Relaxed surfaces of MnHf3Se7 (P-3)

Miller indices refer to the conventional cell with roughly a = 10.0 Å, c = 6.3 Å. A slab's termination, or an adsorbate's site, needn't be the most stable one. Unless it was free, the lattice is the bulk crystal's, which may come from another functional.

A (0001) slab (24 Hf, 8 Mn and 56 Se atoms), relaxed in r2SCAN+U:
88
Lattice="10.0068 0 0 0 17.3323 0 0 0 27.789" pbc="T T F"
Mn 0.003 0.009 8.119
Se 2.235 0.428 9.11
Se 8.52 1.705 9.137
Se 4.272 6.499 9.074
Se 0.761 7.835 9.138
Se 7.26 9.097 9.075
Se 3.531 10.381 9.065
Se 0.017 11.585 9.149
Se 9.255 15.2 9.117
Se 4.991 2.854 9.196
Se 1.403 4.079 9.19
Se 7.876 5.373 9.177
Se 6.427 12.789 9.174
Se 2.836 14.068 9.177
Se 5.735 16.495 9.22
Mn 5.022 8.656 10.47
Hf 1.489 9.911 10.634
Hf 4.282 12.303 10.65
Hf 5.69 4.993 10.66
Hf 2.203 6.212 10.66
Hf 8.574 7.489 10.671
Hf 7.875 11.075 10.658
Hf 0.726 13.575 10.747
Hf 6.396 1.241 10.769
Hf 2.851 2.514 10.759
Hf 9.3 3.79 10.787
Hf 7.112 14.833 10.767
Hf 3.573 16.037 10.762
Mn 9.977 0.004 10.924
Se 7.147 3.285 12.249
Se 0.029 5.817 12.239
Se 6.465 6.997 12.243
Se 2.84 8.254 12.239
Se 9.31 9.507 12.23
Se 5.737 10.761 12.246
Se 2.158 11.939 12.248
Se 8.596 13.213 12.239
Se 4.238 0.817 12.265
Se 0.725 2.108 12.336
Se 3.594 4.564 12.259
Se 4.984 14.406 12.263
Se 1.453 15.645 12.324
Se 7.794 16.898 12.346
Mn 5.02 8.664 13.751
Mn 9.99 0.002 14.038
Se 7.216 9.101 15.443
Se 2.163 0.413 15.55
Se 8.545 1.67 15.546
Se 1.41 4.102 15.53
Se 7.863 5.381 15.54
Se 4.279 6.559 15.453
Se 0.765 7.849 15.524
Se 3.551 10.353 15.465
Se 0.02 11.592 15.526
Se 2.845 14.06 15.541
Se 9.273 15.237 15.543
Se 4.975 2.849 15.55
Se 6.414 12.785 15.55
Se 5.7 16.492 15.559
Mn 5.033 8.662 16.865
Hf 5.71 4.876 17.002
Hf 2.153 6.153 17.03
Hf 8.614 7.425 17.02
Hf 1.43 9.961 17.027
Hf 7.898 11.165 17.022
Hf 4.277 12.423 17.042
Hf 6.436 1.177 17.118
Hf 2.801 2.454 17.129
Hf 9.32 3.673 17.129
Hf 0.721 13.695 17.139
Hf 7.135 14.923 17.131
Hf 3.514 16.087 17.155
Mn 9.988 0.01 17.319
Se 7.134 3.293 18.612
Se 3.601 4.587 18.599
Se 0.013 5.812 18.593
Se 9.276 9.503 18.569
Se 2.168 11.93 18.611
Se 8.583 13.209 18.615
Se 4.986 14.413 18.64
Se 4.243 0.831 18.651
Se 0.732 2.167 18.715
Se 6.491 6.961 18.652
Se 2.769 8.239 18.679
Se 5.755 10.799 18.672
Se 1.472 15.618 18.724
Se 7.75 16.902 18.714
Mn 5 8.657 19.67

A (12-32) slab (30 Hf, 10 Mn and 70 Se atoms), relaxed in r2SCAN+U:
110
Lattice="11.8754 0 0 4.989 20.4094 0 0 0 24.9673" pbc="T T F"
Se 4.764 5.823 7.505
Se 2.023 8.143 7.528
Se 9.34 11.777 7.5
Se 11.852 14.969 7.544
Se 11.446 0.313 7.627
Se 2.161 3.011 7.643
Se 7.081 8.874 7.572
Se 14.081 17.825 7.633
Se 11.384 5.417 7.706
Se 4.301 11.104 7.651
Se 8.758 2.6 7.756
Hf 4.488 8.594 8.049
Mn 9.25 14.434 7.985
Se 11.295 20.079 7.999
Hf 2.043 5.668 8.078
Se 6.57 14.185 8.139
Hf 11.392 2.916 8.184
Hf 6.764 11.651 8.153
Se 8.879 17.099 8.159
Hf 13.805 20.36 8.246
Mn 6.764 4.177 8.255
Hf 11.392 17.5 8.273
Se 12.485 11.82 9.734
Se 10.095 8.857 9.796
Se 14.894 14.766 9.807
Se 5.339 17.68 9.759
Se 2.734 0.092 9.9
Se 5.206 2.92 9.925
Se 7.754 5.923 9.888
Hf 9.858 11.54 10.041
Mn 7.466 15.843 9.972
Hf 7.507 8.564 10.131
Hf 12.198 14.441 10.066
Mn 5.006 5.683 10.213
Hf 14.621 17.345 10.206
Hf 2.594 2.701 10.258
Hf 5.122 20.248 10.25
Se 2.279 5.41 10.605
Se 4.784 8.392 10.575
Se 7.216 11.221 10.622
Se 9.627 14.117 10.634
Se 11.771 2.555 10.663
Se 11.956 17.079 10.71
Se 14.324 20.017 10.716
Se 13.077 8.833 12.059
Se 3.609 11.753 12.103
Se 6.047 14.623 12.096
Se 8.429 17.587 12.127
Se 5.771 0.106 12.221
Se 8.17 3.039 12.215
Se 10.635 5.926 12.205
Hf 10.437 8.575 12.414
Hf 12.84 11.51 12.374
Hf 15.247 14.449 12.414
Mn 3.267 7.113 12.484
Mn 5.762 17.318 12.484
Hf 5.57 2.715 12.594
Hf 7.973 5.651 12.554
Hf 8.153 20.186 12.554
Se 12.639 14.12 12.746
Se 7.775 8.3 12.762
Se 10.24 11.187 12.752
Se 14.97 17.048 12.84
Se 2.926 2.472 12.864
Se 5.334 5.393 12.909
Se 5.477 20.012 12.871
Se 8.783 0.108 14.334
Se 11.194 3.005 14.345
Se 6.64 11.671 14.304
Se 9.075 14.618 14.251
Se 11.443 17.556 14.257
Se 1.751 5.834 14.392
Se 4.256 8.816 14.362
Hf 3.941 11.524 14.709
Hf 6.402 14.387 14.717
Hf 10.903 5.662 14.836
Mn 13.405 8.543 14.755
Hf 8.778 17.29 14.761
Hf 8.552 2.686 14.927
Hf 11.201 20.194 14.901
Se 13.204 11.305 15.042
Mn 15.933 18.792 14.995
Se 10.656 8.303 15.08
Se 3.8 14.134 15.067
Se 5.926 2.406 15.234
Se 8.316 5.369 15.172
Se 6.185 16.955 15.208
Se 8.505 19.869 15.161
Mn 11.646 10.049 16.712
Hf 9.594 14.275 16.721
Hf 12.008 17.135 16.694
Se 11.84 0.041 16.828
Hf 11.646 2.575 16.815
Hf 7.018 11.31 16.784
Se 14.521 17.536 16.808
Hf 2.047 5.631 16.918
Hf 4.492 8.558 16.89
Se 12.104 14.556 16.968
Mn 14.149 20.201 16.982
Se 9.652 11.626 17.212
Se 2.234 3.122 17.316
Se 7.027 8.809 17.262
Se 4.373 11.214 17.324
Se 6.964 13.913 17.341
Se 9.319 16.81 17.334
Se 11.329 5.352 17.395
Se 4.512 6.083 17.439
Se 11.548 19.666 17.423
Se 9.07 2.449 17.468
Se 13.646 8.403 17.462

A (12-30) slab (24 Hf, 8 Mn and 56 Se atoms), relaxed in r2SCAN+U:
88
Lattice="6.3945 0 0 0 26.4755 0 0 0 27.0567" pbc="T T F"
Se 5.25 15.113 7.214
Se 5.41 22.698 7.188
Se 5.132 3.789 7.275
Se 5.069 0.005 7.356
Se 5.087 18.917 7.369
Se 4.731 7.614 7.543
Se 4.701 11.3 7.558
Hf 6.111 1.9 8.724
Hf 5.998 5.708 8.699
Mn 6.188 9.453 8.738
Hf 5.995 13.181 8.697
Hf 6.114 17.015 8.716
Hf 6.16 20.796 8.717
Hf 6.162 24.619 8.715
Mn 3.274 9.426 8.816
Se 1.471 0.021 9.642
Se 1.417 3.816 9.639
Se 1.457 7.517 9.601
Se 1.454 11.399 9.612
Se 1.515 18.894 9.57
Se 1.396 15.111 9.681
Se 1.48 22.682 9.728
Se 4.662 16.936 10.814
Se 4.693 20.89 10.812
Se 4.776 1.902 10.905
Se 4.747 5.665 10.914
Se 4.721 13.218 10.908
Se 4.78 24.608 10.866
Se 4.732 9.446 11.021
Mn 3.065 18.913 11.778
Mn 6.323 18.91 11.835
Hf 0.064 0.019 11.91
Hf 0.079 3.783 11.881
Hf 0.025 7.571 11.892
Hf 0.008 11.328 11.869
Hf 0.03 15.131 11.877
Hf 0.045 22.706 11.878
Se 1.543 9.454 12.926
Se 1.618 1.895 12.96
Se 1.55 5.673 12.982
Se 1.514 13.235 12.96
Se 1.521 17.014 12.98
Se 1.54 20.813 12.994
Se 1.542 24.605 12.99
Se 4.874 3.788 14.077
Se 4.881 7.567 14.097
Se 4.851 11.348 14.131
Se 4.845 15.129 14.075
Se 4.776 18.907 14.096
Se 4.852 22.673 14.067
Se 4.854 26.464 14.063
Hf 6.331 20.783 15.146
Mn 0.071 1.892 15.222
Hf 6.365 5.671 15.18
Hf 6.387 9.474 15.188
Hf 6.37 13.231 15.165
Hf 6.315 17.019 15.175
Hf 6.349 24.571 15.178
Mn 3.33 1.889 15.278
Se 1.663 11.356 16.036
Se 1.674 7.584 16.148
Se 1.647 15.137 16.142
Se 1.733 3.866 16.243
Se 1.618 18.9 16.152
Se 1.614 22.67 16.191
Se 1.702 26.388 16.245
Se 4.914 24.596 17.328
Se 4.999 5.691 17.376
Se 4.941 9.403 17.444
Se 4.978 16.987 17.418
Se 4.923 20.781 17.415
Se 4.88 1.908 17.487
Se 4.937 13.285 17.455
Mn 3.12 11.377 18.241
Hf 0.234 0.006 18.34
Hf 0.28 3.787 18.34
Mn 0.206 11.35 18.319
Hf 0.284 18.902 18.333
Hf 0.233 22.658 18.342
Hf 0.4 7.621 18.36
Hf 0.396 15.094 18.357
Se 1.693 9.502 19.499
Se 1.664 13.188 19.514
Se 1.307 1.886 19.688
Se 1.325 20.798 19.7
Se 1.144 5.689 19.843
Se 1.262 17.013 19.781
Se 0.985 24.579 19.869

A (0001) slab (12 Hf, 4 Mn and 28 Se atoms, net moment 0.6 μB), relaxed in r2SCAN+U with the first 22 atoms held:
44
Lattice="10.0068 0 0 -5.0034 8.6661 0 0 0 26.1818" pbc="T T F"
Mn 0 0 10.697
Hf 6.44 1.239 10.69
Hf 2.857 2.469 10.69
Hf -0.71 3.708 10.704
Hf 5.713 4.958 10.69
Hf 2.147 6.197 10.704
Hf -1.437 7.427 10.704
Se 4.265 0.831 12.23
Se 7.155 3.278 12.23
Se 3.59 4.558 12.23
Se 0 5.777 12.235
Se 0.73 2.107 12.287
Se -3.543 6.98 12.287
Se 2.813 8.245 12.287
Mn 0 0 13.894
Se 2.19 0.421 15.502
Se 8.547 1.686 15.502
Se 4.273 6.559 15.502
Se 5.003 2.889 15.554
Se 1.413 4.108 15.559
Se -2.152 5.388 15.559
Se 0.739 7.836 15.559
Mn 0 0 7.923
Se 2.227 0.426 9.01
Se 8.524 1.715 9.01
Se 4.259 6.524 9.01
Se 5.003 2.889 9.145
Se 1.415 4.109 9.147
Se -2.152 5.387 9.147
Se 0.738 7.837 9.147
Hf 6.43 1.212 17.111
Hf 2.838 2.492 17.111
Hf -0.663 3.684 17.13
Hf 5.742 4.963 17.111
Hf 2.144 6.249 17.13
Hf -1.481 7.399 17.13
Mn 0 0 17.201
Se 4.256 0.826 18.623
Se 7.163 3.272 18.623
Se 3.591 4.568 18.623
Se 0 5.777 18.641
Se 0.738 2.106 18.66
Se -3.548 6.974 18.66
Se 2.81 8.252 18.66

A (12-31) slab (24 Hf, 8 Mn and 56 Se atoms), relaxed in r2SCAN+U with the first 44 atoms held:
88
Lattice="11.8754 0 0 2.6703 16.0176 0 0 0 25.4942" pbc="T T F"
Mn 5.165 6.797 10.415
Se 9.675 0.246 11.62
Se 6.671 2.553 11.582
Se 12.55 7.099 11.597
Se 9.588 9.426 11.605
Se 6.512 11.763 11.605
Se 3.498 13.981 11.602
Se 3.684 4.849 11.668
Hf 4.045 2.209 11.873
Hf 1.032 4.484 11.863
Hf 9.888 6.772 11.873
Mn 6.886 9.063 11.873
Hf 3.885 11.354 11.873
Hf 12.741 13.642 11.883
Hf 9.727 15.918 11.873
Se 1.427 1.863 12.126
Se 10.275 4.145 12.144
Se 7.26 6.363 12.14
Se 4.185 8.7 12.14
Se 13.098 11.027 12.149
Se 10.089 13.277 12.078
Se 7.102 15.574 12.164
Mn 8.608 11.329 13.331
Se 7.285 0.277 14.521
Se 4.271 2.495 14.517
Se 1.243 4.777 14.535
Se 10.114 7.084 14.497
Se 4.118 11.631 14.512
Se 13.031 13.958 14.521
Se 7.127 9.38 14.583
Hf 1.638 2.156 14.798
Hf 10.5 4.431 14.788
Hf 7.489 6.74 14.788
Hf 4.475 9.016 14.778
Hf 13.331 11.304 14.788
Mn 10.33 13.595 14.788
Hf 7.328 15.885 14.788
Se 10.861 1.791 14.994
Se 4.871 6.394 15.041
Se 7.875 4.087 15.079
Se 1.842 8.676 15.059
Se 10.704 10.895 15.056
Se 7.628 13.232 15.056
Se 4.666 15.558 15.064
Se 11.725 9.205 8.136
Se 5.664 13.683 8.066
Se 0.053 0.051 8.155
Se 8.962 2.382 8.224
Se 8.759 11.523 8.293
Se 6.014 4.841 8.578
Se 3.028 7.074 8.6
Mn 3.453 4.538 9.04
Hf 9.41 0.016 9.099
Hf 6.543 2.419 9.06
Hf 12.409 6.945 9.064
Se 6.632 8.732 9.097
Hf 9.324 9.147 9.089
Hf 6.351 11.403 9.077
Hf 3.331 13.629 9.086
Se 3.878 1.804 9.163
Se 12.571 4.197 9.178
Se 9.671 6.496 9.244
Se 12.537 13.372 9.155
Se 9.498 15.657 9.199
Se 3.634 10.996 9.264
Mn 1.356 1.76 9.425
Mn 12.1 15.971 16.686
Se 4.94 0.201 17.345
Se 13.61 11.688 17.338
Se 1.99 2.47 17.366
Se 10.699 4.863 17.398
Se 7.735 7.077 17.379
Se 4.724 9.364 17.435
Mn 11.187 2.25 17.623
Hf 8.108 4.324 17.594
Hf 5.073 6.655 17.6
Hf 2.08 8.951 17.605
Hf 10.914 11.274 17.597
Hf 7.911 13.544 17.591
Se 10.597 13.95 17.588
Hf 4.834 15.844 17.59
Se 8.593 1.889 18.204
Se 14.242 15.656 18.171
Se 8.469 11.147 18.286
Se 2.617 6.58 18.359
Se 5.73 4.41 18.611
Se 11.642 9.096 18.72
Se 5.604 13.64 18.688

A (11-20) slab (18 Hf, 6 Mn and 42 Se atoms), relaxed in r2SCAN+U:
66
Lattice="6.3945 0 0 0 17.3323 0 0 0 30.6336" pbc="T T F"
Se 5.309 16.947 7.185
Se 4.955 3.349 7.99
Se 1.107 12.857 8.518
Hf 6.381 15.108 8.541
Se 4.673 7.042 8.885
Hf 6.056 1.313 9.036
Se 4.609 10.598 9.573
Hf 5.906 4.969 9.729
Se 1.522 16.691 9.74
Se 1.333 2.954 10.274
Mn 6.136 8.6 10.418
Se 4.733 14.525 10.354
Mn 3.216 8.543 10.51
Hf 6.197 12.215 10.69
Se 1.394 6.535 10.928
Se 4.712 0.836 11.156
Se 1.457 10.299 11.617
Se 4.666 4.54 11.899
Hf 6.376 16.094 11.89
Se 1.443 13.997 12.358
Hf 6.348 2.511 12.524
Se 4.694 8.201 12.674
Se 1.562 0.463 13.15
Se 4.827 11.94 13.106
Hf 6.382 6.222 13.221
Hf 6.358 9.929 13.822
Se 1.496 4.121 13.91
Se 4.762 15.625 13.884
Hf 0.007 13.565 14.5
Se 1.519 7.848 14.55
Se 4.802 2.105 14.65
Se 1.54 11.541 15.24
Mn 0 0 15.317
Mn 3.197 0 15.317
Se 4.854 5.791 15.393
Se 1.593 15.227 15.983
Hf 6.387 3.767 16.133
Se 4.876 9.484 16.083
Se 1.633 1.708 16.75
Se 4.898 13.211 16.723
Hf 0.036 7.403 16.812
Hf 0.012 11.111 17.412
Se 1.568 5.392 17.528
Se 4.832 16.87 17.484
Se 1.7 9.132 17.959
Hf 0.046 14.821 18.109
Se 4.952 3.336 18.276
Hf 0.019 1.238 18.743
Se 1.729 12.792 18.734
Se 4.938 7.033 19.017
Se 1.682 16.496 19.478
Se 5.001 10.798 19.706
Hf 0.197 5.117 19.944
Mn 3.179 8.79 20.124
Mn 0.258 8.732 20.215
Se 1.661 2.807 20.28
Se 5.062 14.378 20.359
Se 4.872 0.641 20.893
Hf 0.488 12.363 20.904
Se 1.785 6.735 21.061
Hf 0.338 16.019 21.598
Se 1.722 10.29 21.748
Hf 0.014 2.224 22.093
Se 5.287 4.475 22.115
Se 1.44 13.983 22.644
Se 1.085 0.386 23.449

A (10-10) slab (12 Hf, 4 Mn and 28 Se atoms), relaxed in r2SCAN+U with the first 21 atoms held:
44
Lattice="6.3945 0 0 0 10.0068 0 0 0 31.9232" pbc="T T F"
Se 1.532 6.416 12.03
Se 4.862 8.594 12.479
Hf 0.007 0.71 12.879
Se 1.532 2.852 13.31
Se 4.857 5.003 13.699
Hf 6.387 7.15 14.118
Se 1.59 9.277 14.48
Se 4.804 1.46 14.902
Hf 6.387 3.567 15.348
Se 1.532 5.742 15.757
Se 4.804 7.817 16.166
Mn 0 0 16.588
Mn 3.197 0 16.588
Se 1.59 2.19 17.009
Se 4.862 4.265 17.418
Hf 0.007 6.44 17.827
Se 1.59 8.547 18.273
Se 4.804 0.73 18.695
Hf 0.007 2.857 19.057
Se 1.537 5.003 19.476
Se 4.862 7.155 19.866
Se 4.737 3.148 7.472
Se 1.483 6.895 8.147
Mn 6.295 4.948 8.328
Mn 3.104 4.922 8.52
Se 4.924 9.31 8.574
Hf 5.887 1.543 9.257
Se 1.443 3.332 9.655
Se 4.756 5.847 10.227
Hf 0.036 7.955 10.161
Se 1.403 0.115 10.683
Se 4.687 2.211 11.36
Hf 0.023 4.355 11.716
Hf 6.357 9.247 20.181
Se 1.63 1.372 20.607
Se 4.919 3.517 21.244
Hf 0.045 5.629 21.75
Se 1.595 7.903 21.903
Se 4.808 0.107 22.21
Hf 0.301 2.107 22.667
Se 1.577 4.202 23.225
Hf 6.33 8.705 23.618
Se 5.096 6.541 23.832
Se 0.998 0.704 24.746
